Relaxed structures from a DFT study of these cases:
- a single Pt adatom on bare TiN(111), ending in Ti
- a 2-atom Pt cluster on bare TiN(111), ending in Ti
- a 3-atom Pt cluster on bare TiN(111), ending in Ti
- a 4-atom Pt cluster on bare TiN(111), ending in Ti
- a 5-atom Pt cluster on bare TiN(111), ending in Ti
- a 6-atom Pt cluster on bare TiN(111), ending in Ti

They can include metastable forms and reference structures, such as a clean host or a free molecule. Learned potentials proposed many of the starting structures, and made any amorphous part.

A slab (N36O12Pt6Ti48, net moment 0.2 μB), relaxed in r2SCAN+rVV10 with the first 48 atoms held:
102
Lattice="10.3475 0 0 -5.1737 8.9612 0 0 0 26.7" pbc="T T F"
O 1.725 0 2
O 6.898 0 2
O -0.862 1.494 2
O 4.311 1.494 2
O 1.725 2.987 2
O 6.898 2.987 2
O -0.862 4.481 2
O 4.311 4.481 2
O -3.449 5.974 2
O 1.725 5.974 2
O -0.862 7.468 2
O 4.311 7.468 2
Ti 3.449 0 2.95
Ti 8.623 0 2.95
Ti 0.862 1.494 2.95
Ti 6.036 1.494 2.95
Ti -1.725 2.987 2.95
Ti 3.449 2.987 2.95
Ti 0.862 4.481 2.95
Ti 6.036 4.481 2.95
Ti -1.725 5.974 2.95
Ti 3.449 5.974 2.95
Ti -4.312 7.468 2.95
Ti 0.862 7.468 2.95
N 0 0 4.17
N 5.174 0 4.17
N 2.587 1.494 4.17
N 7.761 1.494 4.17
N 0 2.987 4.17
N 5.174 2.987 4.17
N -2.587 4.481 4.17
N 2.587 4.481 4.17
N 0 5.974 4.17
N 5.174 5.974 4.17
N -2.587 7.468 4.17
N 2.587 7.468 4.17
Ti 1.725 0 5.389
Ti 6.898 0 5.389
Ti -0.862 1.494 5.389
Ti 4.311 1.494 5.389
Ti 1.725 2.987 5.389
Ti 6.898 2.987 5.389
Ti -0.862 4.481 5.389
Ti 4.311 4.481 5.389
Ti -3.449 5.974 5.389
Ti 1.725 5.974 5.389
Ti -0.862 7.468 5.389
Ti 4.311 7.468 5.389
N 8.621 0.001 6.622
N 0.854 1.501 6.626
N 6.04 1.495 6.616
N -1.724 2.99 6.632
N 3.448 2.99 6.615
N 0.854 4.479 6.632
N 6.046 4.484 6.622
N -1.724 5.972 6.631
N 3.45 5.973 6.62
N -4.308 7.471 6.621
N 0.858 7.458 6.624
N -1.73 8.96 6.615
Ti 5.162 0.001 7.828
Ti 10.333 0.002 7.843
Ti 2.587 1.499 7.843
Ti 5.17 2.993 7.848
Ti 2.58 4.483 7.847
Ti 5.173 5.977 7.849
Ti 7.768 1.495 7.86
Ti -0.015 2.991 7.892
Ti -2.576 4.483 7.868
Ti -0.016 5.967 7.869
Ti -2.581 7.467 7.863
Ti 2.59 7.467 7.852
N 4.304 1.498 9.044
N 1.719 0.005 9.064
N 9.472 1.507 9.102
N 1.705 2.992 9.085
N 6.904 2.991 9.079
N -0.87 4.472 9.106
N 4.336 4.486 9.064
N -3.432 5.986 9.082
N 1.718 5.972 9.077
N -0.873 7.452 9.086
N 4.314 7.466 9.055
N 1.732 8.943 9.058
Ti 3.455 0.014 10.206
Ti 6.016 1.486 10.178
Ti 3.468 2.988 10.176
Ti 3.468 5.972 10.199
Ti -4.3 7.467 10.212
Ti 0.881 7.468 10.238
Ti 3.459 8.94 10.218
Ti 0.88 1.492 10.251
Ti 8.61 2.968 10.282
Ti 0.875 4.486 10.274
Ti 6.044 4.475 10.256
Ti -1.726 5.98 10.259
Pt -2.694 7.639 12.044
Pt 7.51 1.26 12.095
Pt 2.573 1.585 12.1
Pt 5.236 2.979 12.095
Pt 2.653 4.526 12.1
Pt 2.521 7.389 12.098

A slab (N36O12Pt6Ti48), relaxed in RPBE with the first 48 atoms held:
102
Lattice="10.3475 0 0 -5.1737 8.9612 0 0 0 26.7" pbc="T T F"
O 1.725 0 2
O 6.898 0 2
O -0.862 1.494 2
O 4.311 1.494 2
O 1.725 2.987 2
O 6.898 2.987 2
O -0.862 4.481 2
O 4.311 4.481 2
O -3.449 5.974 2
O 1.725 5.974 2
O -0.862 7.468 2
O 4.311 7.468 2
Ti 3.449 0 2.95
Ti 8.623 0 2.95
Ti 0.862 1.494 2.95
Ti 6.036 1.494 2.95
Ti -1.725 2.987 2.95
Ti 3.449 2.987 2.95
Ti 0.862 4.481 2.95
Ti 6.036 4.481 2.95
Ti -1.725 5.974 2.95
Ti 3.449 5.974 2.95
Ti -4.312 7.468 2.95
Ti 0.862 7.468 2.95
N 0 0 4.17
N 5.174 0 4.17
N 2.587 1.494 4.17
N 7.761 1.494 4.17
N 0 2.987 4.17
N 5.174 2.987 4.17
N -2.587 4.481 4.17
N 2.587 4.481 4.17
N 0 5.974 4.17
N 5.174 5.974 4.17
N -2.587 7.468 4.17
N 2.587 7.468 4.17
Ti 1.725 0 5.389
Ti 6.898 0 5.389
Ti -0.862 1.494 5.389
Ti 4.311 1.494 5.389
Ti 1.725 2.987 5.389
Ti 6.898 2.987 5.389
Ti -0.862 4.481 5.389
Ti 4.311 4.481 5.389
Ti -3.449 5.974 5.389
Ti 1.725 5.974 5.389
Ti -0.862 7.468 5.389
Ti 4.311 7.468 5.389
N 3.446 0.001 6.652
N 8.62 0.001 6.657
N 0.856 1.501 6.661
N 6.038 1.493 6.653
N -1.725 2.99 6.665
N 3.448 2.99 6.653
N 0.857 4.48 6.664
N 6.044 4.482 6.656
N -1.724 5.973 6.665
N 3.45 5.972 6.655
N -4.309 7.471 6.656
N 0.858 7.46 6.66
Ti 5.161 0.001 7.897
Ti 10.333 0.002 7.9
Ti 2.588 1.5 7.904
Ti 7.765 1.494 7.917
Ti -0.017 2.993 7.939
Ti 5.168 2.989 7.905
Ti -2.576 4.484 7.924
Ti 2.584 4.481 7.908
Ti -0.014 5.969 7.924
Ti 5.173 5.977 7.906
Ti -2.581 7.471 7.917
Ti 2.591 7.465 7.906
N 1.719 0.005 9.145
N 4.306 1.496 9.131
N 4.332 4.486 9.146
N 4.317 7.464 9.136
N 1.727 8.946 9.142
N 9.475 1.505 9.175
N 1.707 2.991 9.16
N 6.904 2.993 9.158
N -0.87 4.472 9.188
N -3.434 5.984 9.158
N 1.717 5.972 9.156
N -0.867 7.457 9.167
Ti 3.441 0.011 10.312
Ti 0.885 1.496 10.335
Ti 6.021 1.504 10.29
Ti 3.469 2.985 10.292
Ti 6.037 4.471 10.339
Ti -1.728 5.989 10.335
Ti 3.455 5.975 10.301
Ti -4.291 7.464 10.302
Ti 0.893 7.468 10.331
Ti 3.445 8.941 10.304
Ti 8.609 2.956 10.366
Ti 0.882 4.479 10.353
Pt -2.704 7.603 12.208
Pt 7.551 1.293 12.258
Pt 2.523 1.583 12.264
Pt 5.26 3.015 12.259
Pt 2.607 4.538 12.264
Pt 2.531 7.406 12.259
